Relaxed structures from a DFT study of these cases:
- a Ga dangling bond (backed by two As and one O) with Mg in place of the Ga near the interface of Al2O3 on Ga-terminated GaAs(001)
- a Ga dangling bond (backed by two As and one O) near the interface of Al2O3 on Ga-terminated GaAs(001)

They can include metastable forms and reference structures, such as a clean host or a free molecule. Learned potentials proposed many of the starting structures, and made any amorphous part.

A periodic cell (Al56As48Ga55HMgO95), relaxed in r2SCAN:
256
Lattice="11.3358 0 0 0 11.3358 0 -0.0466 0.1965 31.2178" pbc="T T T"
Ga 8.662 8.685 0.163
Ga 2.587 8.819 0.249
Ga 8.166 2.741 0.287
O 1.729 4.074 0.257
Ga 5.795 5.493 0.337
Ga 0.128 11.246 0.312
Ga 5.269 0.469 0.512
Ga 2.855 2.889 0.993
As 9.806 4.295 1.392
As 1.252 7.155 1.478
As 7.048 7.264 1.489
As 4.091 10.059 1.722
As 9.877 10.058 1.734
As 1.315 1.328 1.915
As 6.952 1.464 1.893
As 4.352 4.438 1.956
Ga 8.43 5.733 2.924
Ga 11.194 2.954 2.995
Ga 2.666 5.829 3.035
Ga 5.584 8.594 3.009
Ga 11.265 8.527 3.05
Ga 8.423 0.029 3.2
Ga 5.668 2.96 3.342
Ga 2.748 11.338 3.305
As 1.289 4.343 4.446
As 9.808 7.123 4.443
As 9.806 1.555 4.503
As 4.118 7.219 4.454
As 6.961 9.952 4.529
As 4.158 1.505 4.614
As 7.091 4.433 4.575
As 1.274 9.918 4.583
Ga 11.2 0.086 5.913
Ga 2.681 2.935 5.938
Ga 11.213 5.734 5.897
Ga 5.526 5.793 5.894
Ga 8.388 8.523 5.91
Ga 5.571 0.062 5.978
Ga 8.42 2.935 5.969
Ga 2.725 8.555 5.967
As 1.269 1.493 7.344
As 4.113 4.364 7.322
As 1.279 7.145 7.345
As 6.93 7.168 7.349
As 9.781 9.991 7.315
As 6.977 1.512 7.355
As 9.816 4.341 7.365
As 4.122 9.987 7.36
Ga 5.518 2.927 8.742
Ga 8.336 5.726 8.747
Ga 2.686 0.058 8.752
Ga 8.377 0.067 8.755
Ga 11.185 2.896 8.776
Ga 2.684 5.746 8.768
Ga 5.521 8.584 8.787
Ga 11.195 8.583 8.751
As 4.102 1.485 10.13
As 9.73 7.172 10.132
As 9.762 1.48 10.197
As 1.248 4.33 10.159
As 6.927 4.324 10.187
As 4.08 7.176 10.192
As 1.27 9.991 10.195
As 6.941 10.016 10.167
Ga 2.65 2.873 11.515
Ga 11.115 5.741 11.539
Ga 5.534 0.109 11.574
Ga 11.188 0.074 11.618
Ga 8.309 2.87 11.621
Ga 5.499 5.761 11.593
Ga 8.317 8.564 11.575
Ga 2.663 8.572 11.653
As 4.064 4.256 12.892
As 1.257 1.536 13.014
As 9.718 4.33 12.987
As 1.164 7.109 12.988
As 6.895 7.194 13.017
As 4.146 10.039 12.993
As 9.74 9.966 12.983
As 6.874 1.499 13.087
Ga 2.59 5.579 14.264
Ga 2.765 0.16 14.372
Ga 11.144 2.963 14.427
Ga 8.199 5.646 14.399
Ga 11.099 8.544 14.433
Ga 8.329 11.345 14.416
Ga 5.438 3.015 14.476
Ga 5.467 8.593 14.49
As 3.913 7.031 15.563
As 1.325 10.035 15.647
As 9.721 1.503 15.794
As 9.635 7.041 15.831
As 1.257 4.295 15.932
As 6.629 4.564 15.9
As 4.02 1.597 15.961
As 7.027 9.957 15.97
Ga 8.02 2.913 16.851
Ga 0.071 0.229 16.998
Ga 2.461 8.335 16.984
Ga 5.721 0.309 17.14
Ga -0.001 5.975 17.234
Ga 8.199 8.2 17.443
Ga 2.35 2.688 17.553
Mg 4.988 6.741 17.805
O 0.831 7.632 17.79
O 6.866 1.694 17.903
O 1.216 1.26 18.17
O 6.619 7.721 18.222
O 3.795 8.338 18.257
O 8.642 3.602 18.45
O 11.062 10.47 18.455
O 4.782 10.939 18.63
Al 11.239 8.758 18.812
O 11.196 5.047 18.858
O 9.511 8.085 18.889
O 2.895 3.794 19.026
Al 7.553 2.308 19.479
Al 3.717 9.577 19.519
O 2.054 10.006 19.5
Al 10.01 3.772 19.62
Al 1.042 11.398 19.594
O 5.085 6.168 19.78
Al 6.137 7.742 19.941
Al 5.332 0.433 20.038
Al 1.304 4.718 19.968
Al 4.47 3.673 20.104
O 6.39 3.706 20.078
O 9.183 2.192 20.244
O 7.014 0.663 20.325
O 0.366 3.126 20.273
O 2.008 6.444 20.27
O 7.564 6.844 20.536
O 4.466 1.934 20.56
Al 9.083 7.72 20.62
O 0.046 8.49 20.598
O 6.395 9.373 20.607
Al 7.342 5.104 20.8
O 4.245 8.274 20.835
O 10.975 11.28 20.848
O 9.124 4.769 20.881
Al 3.679 6.508 20.87
O 1.899 0.977 21.01
O 4.299 10.794 21.14
O 3.583 4.63 21.298
O 8.925 9.361 21.27
Al 7.549 10.531 21.332
Al 9.83 1.142 21.398
Al 0.701 6.987 21.414
O 0.413 5.205 21.624
Al 10.609 9.762 21.632
Al 3.487 0.97 21.715
Al 0.985 2.311 21.685
O 10.01 7.047 22.071
Al 5.127 9.326 22.131
O 8.652 0.319 22.31
Al 10.081 5.199 22.399
O 6.787 5.178 22.495
O 10.841 1.939 22.62
O 2.205 2.878 22.823
O 3.663 6.571 22.812
O 6.546 10.377 22.916
Al 3.122 4.5 23.032
O 1.152 7.636 23.005
O 6.114 7.887 23.015
O 6.728 2.125 23.294
O 4.067 0.831 23.382
O 9.066 3.866 23.358
Al 5.474 6.195 23.36
O 3.748 9.385 23.446
O 10.895 9.689 23.36
Al 7.27 3.807 23.542
O 4.73 4.406 23.704
Al 7.729 0.374 23.824
Al 10.739 7.571 23.844
Al 2.75 7.877 23.755
Al 9.908 2.477 24.038
O 10.754 5.778 24.029
Al 7.186 8.903 24.086
O 1.584 0.722 24.244
Al 5.379 1.609 24.278
Al 3.162 10.884 24.399
Al 0.487 10.701 24.5
Al 1.624 2.63 24.605
O 2.139 4.492 24.573
O 8.334 10.195 24.589
O 8.882 7.802 24.685
O 8.838 1.415 24.891
O 11.238 3.096 24.987
O 1.874 9.719 25.023
O 5.359 6.325 25.107
O 6.493 0.523 25.247
O 6.891 4.247 25.191
Al 10.95 4.808 25.437
O 4.729 2.647 25.521
Al 5.085 4.468 25.474
O 2.436 7.201 25.452
Al 9.584 9.382 25.496
O 11.128 8.164 25.57
O 6.168 8.981 25.628
O 10.701 10.785 25.838
O 4.064 11.4 25.881
Al 2.326 5.486 26.033
Al 1.436 8.477 26.216
O 2.085 2.313 26.371
O 9.463 5.146 26.35
Al 5.919 7.364 26.371
Al 5.713 10.545 26.391
Al 7.853 1.171 26.461
Al 9.029 7.116 26.51
Al 3.75 1.718 26.597
Al 7.678 4.592 26.747
O 3.818 4.882 26.691
O 0.709 5.254 26.761
O 7.406 6.533 26.839
O 7.972 2.801 27.074
O 8.955 8.928 27.089
O 4.669 7.257 27.608
Al 10.593 11.1 27.566
O 6.739 11.501 27.641
O 9.137 0.704 27.821
Al 0.912 2.318 27.767
O 6.102 4.553 27.802
O 2.137 9.025 27.761
O 4.864 9.86 27.849
O 0.756 0.572 28.027
O 10.723 3.182 28.001
O 10.007 6.934 28.005
Al 10.45 5.193 28.119
O 4.387 1.667 28.216
Al 4.556 5.563 28.294
Al 3.789 8.554 28.408
Al 9.068 2.663 28.459
O 11.053 9.718 28.535
O 8.672 4.536 28.763
Al 9.704 8.562 28.776
Al 4.864 11.316 28.801
Al 1.463 10.36 28.933
O 1.911 2.862 29.111
O 3.086 5.407 29.163
Al 7.728 11.462 29.247
Al 6.992 4.872 29.307
O 3.058 11.295 29.308
Al 3.168 1.727 29.534
O 0.139 5.362 29.597
O 5.729 6.052 29.744
O 8.451 9.84 29.712
Al 1.753 4.591 29.806
O 8.318 1.853 29.897
O 3.549 8.501 30.085
O 6.04 11.45 30.111
H 10.784 0.937 30.38
O 9.795 7.723 30.476
O 1.199 10.147 30.715
O 6.906 4.212 30.928
O 3.954 1.973 31.064
Ga 10.871 6.259 31.153

A periodic cell (Al56As48Ga55HMgO95, charge +2), relaxed in HSE06:
256
Lattice="11.3358 0 0 0 11.3358 0 -0.0466 0.1965 31.2178" pbc="T T T"
O 1.791 4.101 0.233
Ga 8.683 8.675 0.165
Ga 2.596 8.809 0.243
Ga 8.179 2.735 0.285
Ga 5.809 5.483 0.35
Ga 0.144 11.234 0.318
Ga 5.278 0.457 0.501
Ga 2.88 2.887 0.969
As 9.831 4.278 1.393
As 1.278 7.134 1.479
As 7.08 7.248 1.489
As 4.117 10.036 1.717
As 9.906 10.034 1.743
As 1.347 1.321 1.906
As 6.975 1.439 1.888
As 4.381 4.412 1.968
Ga 8.465 5.718 2.914
Ga 11.226 2.94 2.988
Ga 2.698 5.808 3.032
Ga 11.3 8.505 3.049
Ga 5.62 8.574 3.001
Ga 8.454 11.346 3.194
Ga 5.702 2.934 3.34
Ga 2.782 11.325 3.292
As 1.332 4.315 4.447
As 9.85 7.096 4.443
As 9.85 1.531 4.499
As 4.174 7.184 4.452
As 7.004 9.922 4.529
As 4.2 1.475 4.614
As 7.136 4.409 4.563
As 1.319 9.896 4.575
Ga 11.249 0.062 5.9
Ga 2.727 2.906 5.931
Ga 8.465 2.917 5.948
Ga 11.264 5.711 5.885
Ga 5.587 5.757 5.893
Ga 2.784 8.53 5.937
Ga 8.44 8.496 5.904
Ga 5.618 11.367 5.965
As 1.325 1.456 7.35
As 7.032 1.486 7.337
As 4.178 4.316 7.325
As 1.353 7.115 7.324
As 9.844 9.959 7.315
As 9.869 4.311 7.354
As 7.005 7.126 7.361
As 4.178 9.947 7.351
Ga 5.575 2.866 8.739
Ga 2.757 5.713 8.739
Ga 11.291 8.558 8.722
Ga 2.746 11.345 8.738
Ga 8.436 11.387 8.72
Ga 11.229 2.865 8.751
Ga 8.436 5.702 8.756
Ga 5.579 8.54 8.761
As 1.312 4.294 10.123
As 9.889 7.137 10.143
As 7.007 9.986 10.126
As 4.17 1.395 10.15
As 9.832 1.433 10.195
As 7 4.279 10.167
As 4.136 7.144 10.191
As 1.346 9.95 10.219
Ga 2.662 2.792 11.446
Ga 5.578 5.719 11.541
Ga 8.468 8.597 11.468
Ga 8.374 2.827 11.583
Ga 11.302 5.73 11.574
Ga 5.578 11.311 11.591
Ga 11.264 11.377 11.622
Ga 2.735 8.526 11.672
As 4.074 4.201 12.778
As 9.845 4.282 12.921
As 7.052 7.214 12.855
As 6.952 1.398 13.043
As 1.331 1.488 13.041
As 9.826 9.935 13.009
As 1.343 7.076 13.146
As 4.223 9.892 13.11
Ga 8.398 5.733 14.194
Ga 5.371 2.827 14.26
Ga 2.841 0.108 14.405
Ga 11.234 2.976 14.42
Ga 2.835 5.506 14.382
Ga 8.409 11.322 14.433
Ga 5.722 8.447 14.493
Ga 11.107 8.465 14.488
As 6.615 4.579 15.4
As 4.818 6.352 15.614
As 1.261 10.072 15.653
As 9.655 1.645 15.782
As 9.586 7.016 15.919
As 4.018 1.617 15.964
As 1.298 4.348 15.956
As 7.068 9.971 16.016
Ga 7.925 3.1 16.904
Ga 11.307 0.313 16.995
Ga 5.762 0.392 17.122
Ga 0.008 5.999 17.307
Ga 7.991 8.153 17.485
Ga 2.296 2.734 17.573
Ga 2.063 8.981 17.63
O 6.846 1.831 17.893
O 0.626 7.761 17.917
Mg 4.689 6.79 18.048
O 3.721 8.465 18.144
O 1.157 1.282 18.162
O 6.424 7.672 18.33
O 11.031 10.473 18.443
O 8.606 3.752 18.464
O 4.85 11.051 18.628
O 11.232 5.06 18.9
Al 10.876 8.779 18.864
O 2.849 3.848 18.977
O 9.241 8.108 18.982
O 2.153 10.093 19.253
Al 7.531 2.403 19.501
Al 3.88 9.701 19.488
Al 10.021 3.845 19.64
Al 0.994 11.414 19.569
O 4.767 5.814 19.817
Al 5.29 0.617 20.047
Al 6.128 7.878 20.044
O 6.397 3.748 20.12
Al 4.382 3.918 20.09
Al 1.359 4.74 20.094
O 9.19 2.249 20.184
O 6.979 0.781 20.331
O 0.366 3.156 20.328
O 1.918 6.59 20.262
O 4.394 2.08 20.584
O 7.427 6.853 20.625
O 11.284 8.584 20.598
O 6.39 9.505 20.597
Al 8.938 7.748 20.75
O 4.382 8.233 20.684
O 10.917 11.309 20.816
O 9.11 4.824 20.899
Al 7.335 5.093 20.867
Al 3.541 6.527 20.929
O 1.863 0.927 20.982
O 4.256 10.849 21.066
O 3.137 4.609 21.297
O 8.844 9.408 21.343
Al 9.8 1.207 21.371
Al 0.602 7.052 21.407
Al 7.511 10.647 21.355
O 0.363 5.271 21.635
Al 3.437 1.062 21.726
Al 0.956 2.264 21.692
Al 10.525 9.828 21.678
O 9.959 7.081 22.092
Al 5.14 9.398 22.159
O 8.632 0.393 22.303
Al 10.063 5.216 22.429
O 6.769 5.187 22.542
O 10.816 1.936 22.62
O 3.674 6.695 22.752
O 2.2 2.736 22.853
O 6.516 10.452 22.918
O 1.103 7.672 22.989
O 6.122 7.945 22.98
Al 3.006 4.388 23.054
O 4.066 0.802 23.349
O 6.699 2.127 23.315
Al 5.433 6.245 23.332
O 9.044 3.859 23.353
O 3.724 9.411 23.37
O 10.869 9.719 23.374
Al 7.254 3.8 23.57
O 4.642 4.468 23.621
Al 7.718 0.397 23.845
Al 2.697 7.928 23.755
Al 10.716 7.578 23.872
Al 9.881 2.469 24.042
O 10.722 5.786 24.042
Al 7.199 8.904 24.104
O 1.573 0.674 24.278
Al 5.357 1.566 24.29
Al 3.153 10.884 24.377
Al 0.485 10.654 24.537
O 2.072 4.433 24.572
O 8.334 10.202 24.568
Al 1.576 2.563 24.65
O 8.866 7.814 24.688
O 8.823 1.414 24.901
O 11.203 3.079 24.989
O 1.897 9.651 24.974
O 5.341 6.344 25.065
O 6.828 4.234 25.197
O 6.49 0.524 25.264
O 4.645 2.657 25.445
Al 5.032 4.481 25.402
Al 10.915 4.794 25.446
O 2.402 7.168 25.421
Al 9.567 9.385 25.516
O 11.12 8.182 25.566
O 6.162 8.979 25.614
O 4.07 11.407 25.84
O 10.699 10.771 25.863
Al 2.293 5.46 26.027
Al 1.431 8.447 26.218
O 9.426 5.137 26.345
O 2.054 2.284 26.392
Al 5.899 7.358 26.354
Al 5.712 10.541 26.394
Al 7.846 1.161 26.483
Al 8.997 7.103 26.525
Al 3.734 1.718 26.582
O 3.812 4.885 26.64
O 0.681 5.246 26.747
Al 7.634 4.581 26.757
O 7.375 6.52 26.819
O 7.952 2.794 27.073
O 8.938 8.912 27.095
O 4.662 7.253 27.591
Al 10.583 11.087 27.594
O 6.74 11.481 27.64
O 2.131 9.019 27.74
O 9.128 0.697 27.82
Al 0.89 2.3 27.801
O 6.081 4.543 27.816
O 4.846 9.858 27.826
O 10.705 3.174 28.006
O 9.983 6.919 28.003
O 0.74 0.558 28.051
Al 10.419 5.179 28.13
O 4.382 1.65 28.19
Al 4.544 5.559 28.276
Al 3.78 8.546 28.394
Al 9.048 2.662 28.459
O 11.052 9.695 28.536
O 8.647 4.528 28.754
Al 9.701 8.546 28.785
Al 4.856 11.303 28.795
Al 1.464 10.344 28.938
O 1.912 2.853 29.114
O 3.03 5.426 29.062
Al 6.968 4.858 29.315
O 3.057 11.289 29.294
Al 7.725 11.449 29.252
Al 3.171 1.716 29.522
O 0.122 5.342 29.596
O 8.456 9.831 29.718
Al 1.75 4.597 29.782
O 5.689 6.018 29.755
O 8.316 1.845 29.895
O 3.537 8.506 30.063
O 6.036 11.436 30.098
H 10.778 0.931 30.396
O 9.807 7.71 30.476
O 1.21 10.138 30.715
O 6.929 4.219 30.939
O 3.967 1.958 31.045
Ga 10.883 6.248 31.154

A periodic cell (Al56As48Ga55HMgO95, charge +1, net moment 1 μB), relaxed in HSE06:
256
Lattice="11.3358 0 0 0 11.3358 0 -0.0466 0.1965 31.2178" pbc="T T T"
O 1.764 4.085 0.228
Ga 8.677 8.678 0.154
Ga 2.589 8.816 0.242
Ga 8.175 2.737 0.275
Ga 5.807 5.485 0.333
Ga 0.139 11.242 0.311
Ga 5.272 0.466 0.499
Ga 2.869 2.891 0.972
As 9.813 4.291 1.39
As 1.258 7.148 1.473
As 7.063 7.26 1.48
As 4.099 10.055 1.716
As 9.889 10.05 1.732
As 1.329 1.332 1.909
As 6.959 1.461 1.885
As 4.366 4.433 1.955
Ga 8.444 5.734 2.917
Ga 11.207 2.957 2.988
Ga 2.678 5.829 3.028
Ga 11.279 8.523 3.048
Ga 5.599 8.593 2.998
Ga 8.436 0.028 3.19
Ga 5.683 2.959 3.34
Ga 2.764 11.341 3.299
As 1.304 4.344 4.443
As 9.822 7.121 4.442
As 4.137 7.218 4.446
As 9.822 1.556 4.495
As 6.975 9.951 4.524
As 4.175 1.505 4.614
As 7.108 4.436 4.571
As 1.291 9.918 4.579
Ga 11.219 0.091 5.902
Ga 2.698 2.94 5.933
Ga 11.232 5.737 5.893
Ga 5.545 5.797 5.888
Ga 8.406 8.526 5.905
Ga 5.592 0.063 5.973
Ga 8.441 2.939 5.961
Ga 2.751 8.559 5.957
As 1.287 1.497 7.343
As 4.133 4.368 7.32
As 1.307 7.148 7.338
As 9.802 9.997 7.311
As 7 1.517 7.351
As 9.837 4.342 7.364
As 6.951 7.171 7.351
As 4.145 9.99 7.36
Ga 2.71 0.066 8.745
Ga 8.403 0.077 8.747
Ga 5.543 2.935 8.732
Ga 8.364 5.732 8.743
Ga 11.229 8.593 8.733
Ga 11.206 2.9 8.774
Ga 2.708 5.749 8.766
Ga 5.546 8.589 8.785
As 4.126 1.494 10.129
As 9.778 7.179 10.121
As 9.787 1.484 10.207
As 1.27 4.331 10.163
As 6.953 4.327 10.186
As 4.099 7.186 10.197
As 1.293 10.002 10.195
As 6.973 10.026 10.165
Ga 2.67 2.873 11.517
Ga 11.148 5.747 11.54
Ga 8.382 8.587 11.547
Ga 5.561 0.12 11.56
Ga 11.223 0.085 11.625
Ga 8.332 2.876 11.62
Ga 5.53 5.772 11.581
Ga 2.681 8.584 11.649
As 4.085 4.274 12.884
As 1.289 1.537 13.042
As 9.744 4.341 12.989
As 1.185 7.127 13.008
As 6.966 7.208 12.973
As 9.786 9.973 13.005
As 4.168 10.052 12.987
As 6.896 1.501 13.091
Ga 2.636 5.621 14.274
Ga 2.818 0.172 14.398
Ga 11.183 2.997 14.431
Ga 8.226 5.663 14.387
Ga 5.565 8.629 14.416
Ga 8.367 11.361 14.418
Ga 5.447 3.017 14.452
Ga 11.091 8.509 14.471
As 4.064 7.066 15.503
As 1.358 10.006 15.656
As 9.724 1.555 15.79
As 1.291 4.342 15.943
As 6.598 4.615 15.862
As 9.618 7.041 15.893
As 4.037 1.626 15.977
As 7.041 9.976 15.971
Ga 8.011 2.979 16.868
Ga 0.061 0.246 16.972
Ga 5.763 0.355 17.133
Ga 0.021 5.994 17.277
Ga 8.06 8.168 17.447
Ga 2.345 2.712 17.556
Ga 2.206 8.864 17.615
Mg 4.849 6.746 17.847
O 6.889 1.734 17.907
O 0.705 7.719 17.915
O 1.202 1.258 18.156
O 6.518 7.652 18.261
O 3.827 8.393 18.283
O 11.071 10.449 18.441
O 8.649 3.637 18.469
O 4.855 11.006 18.64
O 11.222 5.043 18.88
Al 10.96 8.75 18.852
O 2.899 3.828 19
O 9.318 8.09 18.961
O 2.187 10.051 19.242
Al 7.571 2.34 19.481
Al 10.03 3.789 19.634
Al 3.898 9.66 19.564
Al 1.034 11.375 19.553
O 4.958 6.066 19.798
Al 5.326 0.552 20.047
Al 1.331 4.725 20.019
Al 6.052 7.704 19.98
O 6.389 3.715 20.089
Al 4.449 3.782 20.099
O 9.2 2.204 20.235
O 7.009 0.7 20.338
O 0.39 3.127 20.293
O 1.968 6.499 20.271
O 4.432 2.01 20.583
O 7.461 6.807 20.59
O 0.029 8.553 20.592
O 6.382 9.364 20.594
Al 8.948 7.711 20.701
Al 7.345 5.064 20.843
O 4.294 8.257 20.829
O 10.957 11.264 20.822
O 9.124 4.778 20.89
Al 3.61 6.512 20.917
O 1.891 0.906 20.982
O 4.292 10.823 21.096
O 3.416 4.621 21.299
O 8.88 9.36 21.316
Al 7.514 10.546 21.333
Al 9.82 1.136 21.385
Al 0.645 7.012 21.401
O 0.396 5.223 21.623
Al 3.466 1.015 21.729
Al 0.981 2.252 21.673
Al 10.562 9.771 21.658
O 9.994 7.054 22.056
Al 5.152 9.31 22.163
O 8.646 0.316 22.3
Al 10.082 5.192 22.405
O 6.783 5.146 22.524
O 10.842 1.904 22.611
O 2.225 2.779 22.812
O 3.668 6.599 22.804
O 6.537 10.376 22.913
Al 3.09 4.433 23.042
O 1.132 7.641 22.988
O 6.13 7.879 23.024
O 6.724 2.102 23.308
O 4.079 0.798 23.367
O 9.069 3.84 23.351
Al 5.463 6.186 23.366
O 3.747 9.375 23.415
O 10.884 9.681 23.369
Al 7.276 3.777 23.564
O 4.703 4.413 23.684
Al 7.733 0.361 23.828
Al 2.727 7.883 23.755
Al 10.739 7.565 23.854
Al 9.906 2.449 24.028
O 10.74 5.772 24.022
Al 7.203 8.879 24.106
O 1.589 0.675 24.245
Al 5.38 1.566 24.291
Al 3.17 10.862 24.386
Al 0.496 10.656 24.515
Al 1.61 2.575 24.611
O 2.112 4.436 24.554
O 8.341 10.178 24.579
O 8.885 7.793 24.684
O 8.84 1.393 24.886
O 11.231 3.07 24.97
O 1.894 9.665 24.994
O 5.365 6.309 25.104
O 6.879 4.223 25.197
O 6.503 0.498 25.251
Al 10.936 4.783 25.424
O 2.418 7.165 25.432
O 4.705 2.63 25.492
Al 5.08 4.452 25.46
Al 9.588 9.368 25.5
O 11.133 8.158 25.563
O 6.177 8.961 25.631
O 10.711 10.762 25.846
O 4.077 11.386 25.856
Al 2.312 5.45 26.013
Al 1.44 8.446 26.215
O 9.455 5.13 26.336
O 2.074 2.276 26.366
Al 5.921 7.343 26.371
Al 5.723 10.526 26.396
Al 7.859 1.146 26.464
Al 9.024 7.097 26.513
Al 3.745 1.698 26.584
O 3.811 4.864 26.659
O 0.7 5.226 26.734
Al 7.673 4.572 26.756
O 7.405 6.513 26.836
O 7.965 2.777 27.063
O 8.959 8.906 27.086
O 4.666 7.247 27.596
Al 10.593 11.079 27.575
O 6.749 11.477 27.634
O 2.138 9.012 27.745
O 9.14 0.689 27.811
Al 0.903 2.296 27.77
O 6.084 4.538 27.788
O 4.859 9.849 27.838
O 0.75 0.554 28.032
O 10.715 3.166 27.992
O 10.007 6.914 27.995
Al 10.439 5.171 28.107
O 4.384 1.642 28.198
Al 4.539 5.552 28.274
Al 9.061 2.645 28.446
Al 3.785 8.541 28.399
O 11.058 9.695 28.531
O 8.646 4.52 28.726
Al 9.71 8.541 28.774
Al 4.856 11.297 28.799
Al 1.466 10.342 28.932
O 1.914 2.849 29.096
O 3.043 5.418 29.091
Al 7.727 11.447 29.244
Al 6.97 4.853 29.292
O 3.057 11.284 29.296
Al 3.166 1.712 29.52
O 0.123 5.336 29.586
O 5.698 6.015 29.735
O 8.456 9.831 29.707
Al 1.747 4.586 29.778
O 8.322 1.841 29.887
O 3.54 8.503 30.07
O 6.038 11.439 30.099
H 10.787 0.94 30.381
O 9.801 7.71 30.466
O 1.205 10.144 30.71
O 6.926 4.217 30.918
O 3.955 1.963 31.045
Ga 10.877 6.246 31.144
